Relaxed structures from a DFT study of MoSi2 (I4/mmm); C11b structure, under a constant hydrostatic tension of 2 GPa, in shear on (110) along [1-11]

They can include metastable forms, forms that only their symmetry keeps from distorting, and reference structures, such as a clean host or a free molecule. Many lattices were held, and may come from another functional.

The crystal (MoSi2), relaxed in r2SCAN with the lattice free, under a hydrostatic tension of 2 GPa:
{"group": "I4/mmm", "cell": {"a": 3.213, "c": 7.838}, "sites": [["Mo", "2a", 0, 0, 0], ["Si", "4e", 0, 0, 0.3355]]}

The crystal (MoSi2), relaxed in r2SCAN with its shear strain held at 1.4% and its other strains free, under a hydrostatic tension of 2 GPa:
{"group": "P-1", "cell": {"a": 3.199, "b": 3.227, "c": 4.508, "alpha": 69.43, "beta": 69.63, "gamma": 89.98}, "sites": [["Mo", "1a", 0, 0, 0], ["Si", "2i", 0.3358, 0.3358, 0.3291]]}

The crystal (MoSi2), relaxed in r2SCAN with its shear strain held at 3.5% and its other strains free, under a hydrostatic tension of 2 GPa:
{"group": "P-1", "cell": {"a": 3.18, "b": 3.251, "c": 4.476, "alpha": 69.7, "beta": 70.23, "gamma": 89.91}, "sites": [["Mo", "1a", 0, 0, 0], ["Si", "2i", 0.3364, 0.3365, 0.329]]}

The crystal (MoSi2), relaxed in r2SCAN with its shear strain held at 7% and its other strains free, under a hydrostatic tension of 2 GPa:
{"group": "P-1", "cell": {"a": 3.151, "b": 3.293, "c": 4.425, "alpha": 70.07, "beta": 71.17, "gamma": 89.64}, "sites": [["Mo", "1a", 0, 0, 0], ["Si", "2i", 0.3375, 0.3376, 0.3288]]}

The crystal (MoSi2), relaxed in r2SCAN with its shear strain held at 10.5% and its other strains free, under a hydrostatic tension of 2 GPa:
{"group": "P-1", "cell": {"a": 3.128, "b": 3.338, "c": 4.375, "alpha": 70.32, "beta": 72.09, "gamma": 89.22}, "sites": [["Mo", "1a", 0, 0, 0], ["Si", "2i", 0.3383, 0.3385, 0.3286]]}

The crystal (MoSi2), relaxed in r2SCAN with its shear strain held at 14% and its other strains free, under a hydrostatic tension of 2 GPa:
{"group": "P-1", "cell": {"a": 3.111, "b": 3.386, "c": 4.329, "alpha": 70.51, "beta": 72.92, "gamma": 88.6}, "sites": [["Mo", "1a", 0, 0, 0], ["Si", "2i", 0.3387, 0.339, 0.3286]]}

The crystal (MoSi2), relaxed in r2SCAN with its shear strain held at 17.5% and its other strains free, under a hydrostatic tension of 2 GPa:
{"group": "P-1", "cell": {"a": 3.096, "b": 3.436, "c": 4.287, "alpha": 70.63, "beta": 73.7, "gamma": 87.85}, "sites": [["Mo", "1a", 0, 0, 0], ["Si", "2i", 0.3382, 0.3387, 0.329]]}

The crystal (MoSi2), relaxed in r2SCAN with its shear strain held at 21% and its other strains free, under a hydrostatic tension of 2 GPa:
{"group": "P-1", "cell": {"a": 3.085, "b": 3.488, "c": 4.248, "alpha": 70.65, "beta": 74.4, "gamma": 86.93}, "sites": [["Mo", "1a", 0, 0, 0], ["Si", "2i", 0.3372, 0.338, 0.3295]]}

The crystal (MoSi2), relaxed in r2SCAN with its shear strain held at 28% and its other strains free, under a hydrostatic tension of 2 GPa:
{"group": "P-1", "cell": {"a": 3.068, "b": 3.604, "c": 4.186, "alpha": 70.6, "beta": 75.45, "gamma": 84.78}, "sites": [["Mo", "1a", 0, 0, 0], ["Si", "2i", 0.3334, 0.3361, 0.3302]]}

The crystal (MoSi2), relaxed in r2SCAN with its shear strain held at 31.5% and its other strains free, under a hydrostatic tension of 2 GPa:
{"group": "P-1", "cell": {"a": 3.053, "b": 3.669, "c": 4.167, "alpha": 70.47, "beta": 75.87, "gamma": 83.57}, "sites": [["Mo", "1a", 0, 0, 0], ["Si", "2i", 0.3299, 0.3338, 0.3306]]}

The crystal (MoSi2), relaxed in r2SCAN with its shear strain held at 24.5% and its other strains free, under a hydrostatic tension of 2 GPa:
{"group": "P-1", "cell": {"a": 3.075, "b": 3.545, "c": 4.215, "alpha": 70.65, "beta": 74.99, "gamma": 85.94}, "sites": [["Mo", "1a", 0, 0, 0], ["Si", "2i", 0.3359, 0.3375, 0.3297]]}

The crystal (MoSi2), relaxed in PBEsol with the lattice free, under a hydrostatic tension of 2 GPa:
{"group": "I4/mmm", "cell": {"a": 3.203, "c": 7.844}, "sites": [["Mo", "2a", 0, 0, 0], ["Si", "4e", 0, 0, 0.3352]]}

The crystal (MoSi2), relaxed in PBEsol with its shear strain held at 1.4% and its other strains free, under a hydrostatic tension of 2 GPa:
{"group": "P-1", "cell": {"a": 3.189, "b": 3.217, "c": 4.507, "alpha": 69.5, "beta": 69.7, "gamma": 89.99}, "sites": [["Mo", "1a", 0, 0, 0], ["Si", "2i", 0.3355, 0.3355, 0.3295]]}

The crystal (MoSi2), relaxed in PBEsol with its shear strain held at 3.5% and its other strains free, under a hydrostatic tension of 2 GPa:
{"group": "P-1", "cell": {"a": 3.17, "b": 3.24, "c": 4.475, "alpha": 69.77, "beta": 70.29, "gamma": 89.91}, "sites": [["Mo", "1a", 0, 0, 0], ["Si", "2i", 0.3361, 0.3361, 0.3295]]}

The crystal (MoSi2), relaxed in PBEsol with its shear strain held at 7% and its other strains free, under a hydrostatic tension of 2 GPa:
{"group": "P-1", "cell": {"a": 3.141, "b": 3.282, "c": 4.424, "alpha": 70.14, "beta": 71.24, "gamma": 89.64}, "sites": [["Mo", "1a", 0, 0, 0], ["Si", "2i", 0.337, 0.3371, 0.3294]]}

The crystal (MoSi2), relaxed in PBEsol with its shear strain held at 10.5% and its other strains free, under a hydrostatic tension of 2 GPa:
{"group": "P-1", "cell": {"a": 3.117, "b": 3.326, "c": 4.376, "alpha": 70.4, "beta": 72.18, "gamma": 89.2}, "sites": [["Mo", "1a", 0, 0, 0], ["Si", "2i", 0.3373, 0.3375, 0.3294]]}

The crystal (MoSi2), relaxed in PBEsol with its shear strain held at 14% and its other strains free, under a hydrostatic tension of 2 GPa:
{"group": "P-1", "cell": {"a": 3.1, "b": 3.373, "c": 4.33, "alpha": 70.57, "beta": 73.07, "gamma": 88.59}, "sites": [["Mo", "1a", 0, 0, 0], ["Si", "2i", 0.3372, 0.3375, 0.3297]]}

The crystal (MoSi2), relaxed in PBEsol with its shear strain held at 17.5% and its other strains free, under a hydrostatic tension of 2 GPa:
{"group": "P-1", "cell": {"a": 3.083, "b": 3.424, "c": 4.289, "alpha": 70.67, "beta": 73.84, "gamma": 87.84}, "sites": [["Mo", "1a", 0, 0, 0], ["Si", "2i", 0.3367, 0.3373, 0.33]]}

The crystal (MoSi2), relaxed in PBEsol with its shear strain held at 21% and its other strains free, under a hydrostatic tension of 2 GPa:
{"group": "P-1", "cell": {"a": 3.071, "b": 3.477, "c": 4.251, "alpha": 70.7, "beta": 74.56, "gamma": 86.95}, "sites": [["Mo", "1a", 0, 0, 0], ["Si", "2i", 0.3357, 0.3367, 0.3305]]}

The crystal (MoSi2), relaxed in PBEsol with its shear strain held at 28% and its other strains free, under a hydrostatic tension of 2 GPa:
{"group": "P-1", "cell": {"a": 3.048, "b": 3.594, "c": 4.191, "alpha": 70.69, "beta": 75.63, "gamma": 84.87}, "sites": [["Mo", "1a", 0, 0, 0], ["Si", "2i", 0.3316, 0.3347, 0.3313]]}

The crystal (MoSi2), relaxed in PBEsol with its shear strain held at 31.5% and its other strains free, under a hydrostatic tension of 2 GPa:
{"group": "P-1", "cell": {"a": 3.031, "b": 3.66, "c": 4.172, "alpha": 70.52, "beta": 76.09, "gamma": 83.72}, "sites": [["Mo", "1a", 0, 0, 0], ["Si", "2i", 0.3282, 0.3326, 0.3316]]}

The crystal (MoSi2), relaxed in PBEsol with its shear strain held at 24.5% and its other strains free, under a hydrostatic tension of 2 GPa:
{"group": "P-1", "cell": {"a": 3.059, "b": 3.534, "c": 4.219, "alpha": 70.74, "beta": 75.13, "gamma": 85.96}, "sites": [["Mo", "1a", 0, 0, 0], ["Si", "2i", 0.3341, 0.3359, 0.3308]]}

The crystal (MoSi2), relaxed in RPBE with the lattice free, under a hydrostatic tension of 2 GPa:
{"group": "I4/mmm", "cell": {"a": 3.241, "c": 7.923}, "sites": [["Mo", "2a", 0, 0, 0], ["Si", "4e", 0, 0, 0.3352]]}

The crystal (MoSi2), relaxed in RPBE with its shear strain held at 1.4% and its other strains free, under a hydrostatic tension of 2 GPa:
{"group": "P-1", "cell": {"a": 3.228, "b": 3.256, "c": 4.555, "alpha": 69.47, "beta": 69.66, "gamma": 89.98}, "sites": [["Mo", "1a", 0, 0, 0], ["Si", "2i", 0.3355, 0.3355, 0.3296]]}

The crystal (MoSi2), relaxed in RPBE with its shear strain held at 3.5% and its other strains free, under a hydrostatic tension of 2 GPa:
{"group": "P-1", "cell": {"a": 3.209, "b": 3.279, "c": 4.522, "alpha": 69.74, "beta": 70.26, "gamma": 89.91}, "sites": [["Mo", "1a", 0, 0, 0], ["Si", "2i", 0.3361, 0.3361, 0.3295]]}

The crystal (MoSi2), relaxed in RPBE with its shear strain held at 7% and its other strains free, under a hydrostatic tension of 2 GPa:
{"group": "P-1", "cell": {"a": 3.18, "b": 3.321, "c": 4.47, "alpha": 70.11, "beta": 71.2, "gamma": 89.64}, "sites": [["Mo", "1a", 0, 0, 0], ["Si", "2i", 0.3371, 0.3372, 0.3294]]}

The crystal (MoSi2), relaxed in RPBE with its shear strain held at 10.5% and its other strains free, under a hydrostatic tension of 2 GPa:
{"group": "P-1", "cell": {"a": 3.157, "b": 3.366, "c": 4.422, "alpha": 70.4, "beta": 72.14, "gamma": 89.19}, "sites": [["Mo", "1a", 0, 0, 0], ["Si", "2i", 0.3375, 0.3377, 0.3294]]}

The crystal (MoSi2), relaxed in RPBE with its shear strain held at 14% and its other strains free, under a hydrostatic tension of 2 GPa:
{"group": "P-1", "cell": {"a": 3.14, "b": 3.412, "c": 4.377, "alpha": 70.58, "beta": 73.02, "gamma": 88.57}, "sites": [["Mo", "1a", 0, 0, 0], ["Si", "2i", 0.3373, 0.3376, 0.3297]]}

The crystal (MoSi2), relaxed in RPBE with its shear strain held at 17.5% and its other strains free, under a hydrostatic tension of 2 GPa:
{"group": "P-1", "cell": {"a": 3.125, "b": 3.464, "c": 4.335, "alpha": 70.69, "beta": 73.76, "gamma": 87.79}, "sites": [["Mo", "1a", 0, 0, 0], ["Si", "2i", 0.3369, 0.3375, 0.33]]}

The crystal (MoSi2), relaxed in RPBE with its shear strain held at 21% and its other strains free, under a hydrostatic tension of 2 GPa:
{"group": "P-1", "cell": {"a": 3.113, "b": 3.518, "c": 4.298, "alpha": 70.73, "beta": 74.47, "gamma": 86.89}, "sites": [["Mo", "1a", 0, 0, 0], ["Si", "2i", 0.3358, 0.3368, 0.3305]]}

The crystal (MoSi2), relaxed in RPBE with its shear strain held at 28% and its other strains free, under a hydrostatic tension of 2 GPa:
{"group": "P-1", "cell": {"a": 3.095, "b": 3.635, "c": 4.238, "alpha": 70.77, "beta": 75.49, "gamma": 84.74}, "sites": [["Mo", "1a", 0, 0, 0], ["Si", "2i", 0.3313, 0.3348, 0.3314]]}

The crystal (MoSi2), relaxed in RPBE with its shear strain held at 31.5% and its other strains free, under a hydrostatic tension of 2 GPa:
{"group": "P-1", "cell": {"a": 3.079, "b": 3.701, "c": 4.224, "alpha": 70.55, "beta": 75.91, "gamma": 83.4}, "sites": [["Mo", "1a", 0, 0, 0], ["Si", "2i", 0.3263, 0.3307, 0.332]]}

The crystal (MoSi2), relaxed in RPBE with its shear strain held at 24.5% and its other strains free, under a hydrostatic tension of 2 GPa:
{"group": "P-1", "cell": {"a": 3.102, "b": 3.575, "c": 4.266, "alpha": 70.8, "beta": 75.02, "gamma": 85.88}, "sites": [["Mo", "1a", 0, 0, 0], ["Si", "2i", 0.3339, 0.336, 0.3308]]}
